Relaxed surfaces of FeMoTi2 (Fm-3m)

Miller indices refer to the conventional cell with roughly a = 6.2 Å. A slab's termination, or an adsorbate's site, needn't be the most stable one. Unless it was free, the lattice is the bulk crystal's, which may come from another functional.

A (110) slab (5 Fe, 5 Mo and 10 Ti atoms, net moment 5.9 μB), relaxed in r2SCAN:
20
Lattice="4.3577 0 0 0 6.1628 0 0 0 23.4155" pbc="T T F"
Ti 2.179 1.572 7.444
Mo 0 3.081 7.365
Ti 2.179 4.59 7.444
Fe 0 0 7.482
Mo 2.179 0 9.514
Ti 0 1.573 9.548
Fe 2.179 3.081 9.508
Ti 0 4.59 9.548
Fe 0 0 11.708
Ti 2.179 1.548 11.708
Mo 0 3.081 11.708
Ti 2.179 4.615 11.708
Mo 2.179 0 13.902
Ti 0 1.573 13.868
Fe 2.179 3.081 13.908
Ti 0 4.59 13.868
Fe 0 0 15.934
Ti 2.179 1.572 15.972
Ti 2.179 4.59 15.972
Mo 0 3.081 16.05

A (311) slab (12 Fe, 12 Mo and 24 Ti atoms, net moment 10.1 μB), relaxed in r2SCAN:
48
Lattice="4.3577 0 0 0 14.453 0 0 0 25.8489" pbc="T T F"
Mo 0 3.672 7.375
Ti 2.179 5.923 7.957
Ti 0 13.482 7.994
Fe 2.179 3.485 8.442
Fe 0 10.815 8.394
Ti 2.179 0.905 8.822
Ti 0 8.026 8.879
Mo 2.179 12.606 9.076
Mo 0 5.281 9.182
Ti 0 2.597 9.735
Ti 2.179 9.932 9.693
Fe 0 0.032 10.108
Fe 2.179 7.245 10.077
Ti 0 11.925 10.564
Ti 2.179 4.636 10.672
Mo 0 9.238 11.032
Mo 2.179 1.983 11.089
Ti 2.179 13.818 11.5
Ti 0 6.623 11.57
Fe 0 3.984 12.023
Fe 2.179 11.188 11.966
Ti 0 1.3 12.468
Ti 2.179 8.541 12.475
Mo 2.179 5.925 12.949
Mo 0 13.127 12.9
Ti 2.179 3.299 13.381
Ti 0 10.511 13.374
Fe 2.179 0.615 13.826
Fe 0 7.863 13.883
Ti 0 5.234 14.349
Ti 2.179 12.428 14.278
Mo 0 2.616 14.76
Mo 2.179 9.813 14.816
Ti 0 14.415 15.177
Ti 2.179 7.127 15.285
Fe 2.179 4.567 15.741
Fe 0 11.807 15.772
Ti 2.179 2.001 16.114
Ti 0 9.12 16.156
Mo 2.179 13.771 16.667
Mo 0 6.446 16.773
Ti 0 3.694 17.026
Ti 2.179 11.025 16.97
Fe 0 1.114 17.407
Fe 2.179 8.237 17.455
Ti 2.179 5.569 17.855
Ti 0 13.129 17.892
Mo 2.179 0.927 18.474

A (111) slab (6 Fe, 6 Mo and 12 Ti atoms, net moment 9 μB), relaxed in r2SCAN:
24
Lattice="4.3577 0 0 0 7.5478 0 0 0 25.3742" pbc="T T F"
Fe 0 0.032 7.667
Ti 0 2.61 8.373
Ti 2.179 6.2 8.353
Mo 2.179 1.239 9.029
Mo 0 5.074 9.188
Ti 0 0.047 10.08
Ti 2.179 3.728 10.085
Fe 0 2.518 10.862
Fe 2.179 6.295 10.903
Ti 2.179 1.267 11.796
Ti 0 5.017 11.816
Mo 0 0 12.687
Mo 2.179 3.774 12.687
Ti 0 2.531 13.558
Ti 2.179 6.281 13.578
Fe 2.179 1.253 14.472
Fe 0 5.03 14.512
Ti 2.179 3.82 15.289
Ti 0 7.501 15.295
Mo 0 2.474 16.186
Mo 2.179 6.309 16.345
Ti 2.179 1.348 17.022
Ti 0 4.938 17.002
Fe 0 7.516 17.708

A (210) slab (16 Fe, 16 Mo and 32 Ti atoms, net moment 22.2 μB), relaxed in r2SCAN:
64
Lattice="6.1628 0 0 0 13.7804 0 0 0 25.7243" pbc="T T F"
Ti 1.58 2.045 7.583
Ti 4.583 2.045 7.583
Mo 3.081 0.054 8.087
Fe 0 0.085 8.189
Mo 0 7.089 8.217
Fe 3.081 7.069 8.224
Ti 1.531 11.765 8.743
Ti 4.631 11.765 8.743
Ti 1.534 4.954 8.751
Ti 4.629 4.954 8.751
Mo 3.081 9.715 9.322
Mo 0 2.8 9.38
Fe 3.081 2.761 9.403
Fe 0 9.679 9.428
Ti 1.559 0.707 10.182
Ti 4.603 0.707 10.182
Ti 1.537 7.636 10.159
Ti 4.626 7.636 10.159
Fe 0 5.546 10.706
Mo 3.081 5.52 10.752
Mo 0 12.386 10.773
Fe 3.081 12.381 10.763
Ti 1.55 3.462 11.487
Ti 4.613 3.462 11.487
Ti 1.563 10.353 11.474
Ti 4.599 10.353 11.474
Fe 0 1.376 12.211
Mo 3.081 1.381 12.224
Mo 0 8.289 12.209
Fe 3.081 8.287 12.187
Ti 1.55 6.205 12.851
Ti 4.613 6.205 12.851
Ti 1.532 13.087 12.874
Ti 4.631 13.087 12.874
Mo 0 4.131 13.5
Fe 3.081 4.136 13.514
Fe 0 11.006 13.537
Mo 3.081 11.004 13.515
Ti 1.532 2.05 14.238
Ti 4.631 2.05 14.238
Ti 1.518 8.94 14.251
Ti 4.645 8.94 14.251
Fe 0 6.912 14.962
Mo 3.081 6.906 14.951
Fe 3.081 13.746 15.018
Mo 0 13.772 14.972
Ti 1.522 4.805 15.542
Ti 4.641 4.805 15.542
Ti 1.544 11.656 15.566
Ti 4.619 11.656 15.566
Mo 3.081 2.713 16.345
Fe 0 2.751 16.321
Fe 3.081 9.613 16.296
Mo 0 9.577 16.403
Ti 1.548 0.558 16.973
Ti 4.615 0.558 16.973
Ti 1.55 7.527 16.982
Ti 4.613 7.527 16.982
Fe 3.081 5.427 17.535
Fe 0 12.223 17.5
Mo 3.081 12.204 17.508
Mo 0 5.458 17.637
Ti 1.502 3.467 18.142
Ti 4.661 3.467 18.142

A (331) slab (16 Fe, 16 Mo and 32 Ti atoms, net moment 21.3 μB), relaxed in r2SCAN:
64
Lattice="8.7155 0 0 2.1789 9.4975 0 0 0 26.0107" pbc="T T F"
Fe 2.187 9.349 7.592
Ti 4.451 7.967 7.911
Ti 8.629 7.981 7.903
Mo 6.547 6.393 8.133
Mo 2.176 6.57 8.068
Ti 4.31 5.026 8.497
Ti 8.761 5.058 8.499
Fe 2.189 3.526 8.88
Fe 6.517 3.536 8.875
Ti 4.346 1.98 9.063
Ti 8.723 1.989 9.155
Mo 2.169 0.537 9.436
Mo 6.547 0.547 9.425
Ti 2.18 8.492 9.894
Ti 6.539 8.507 9.884
Fe 4.364 7.012 10.176
Fe 8.711 7.022 10.18
Ti 2.181 5.561 10.559
Ti 6.534 5.559 10.565
Mo 4.354 3.994 10.843
Mo 8.719 4.005 10.853
Ti 6.517 2.485 11.245
Ti 2.195 2.484 11.255
Fe 4.357 1.015 11.545
Fe 8.715 1.012 11.579
Ti 4.366 8.988 11.955
Ti 8.709 8.995 11.956
Mo 2.184 7.506 12.347
Mo 6.534 7.521 12.328
Ti 4.356 5.999 12.664
Ti 8.719 6.005 12.667
Fe 2.18 4.498 13.011
Fe 6.535 4.5 13
Ti 4.359 2.999 13.346
Ti 8.712 2.993 13.344
Mo 2.181 1.476 13.683
Mo 6.532 1.492 13.664
Ti 0.007 0.003 14.054
Ti 4.349 0.01 14.055
Fe 8.716 7.986 14.432
Fe 4.359 7.983 14.465
Ti 2.198 6.512 14.765
Ti 6.52 6.513 14.756
Mo 4.362 5.003 15.167
Mo 8.712 4.993 15.158
Ti 2.181 3.439 15.446
Ti 6.534 3.436 15.451
Fe 4.352 1.986 15.835
Fe 8.72 1.975 15.831
Ti 2.176 0.49 16.126
Ti 6.536 0.505 16.117
Mo 2.168 8.451 16.585
Mo 6.546 8.461 16.574
Ti 4.369 7.018 16.948
Ti 8.708 7.009 16.856
Fe 2.198 5.461 17.136
Fe 6.527 5.472 17.13
Ti 8.67 3.939 17.511
Ti 4.406 3.972 17.513
Mo 6.539 2.427 17.942
Mo 2.168 2.605 17.877
Ti 4.265 1.031 18.1
Ti 8.802 1.016 18.107
Fe 8.707 9.146 18.419
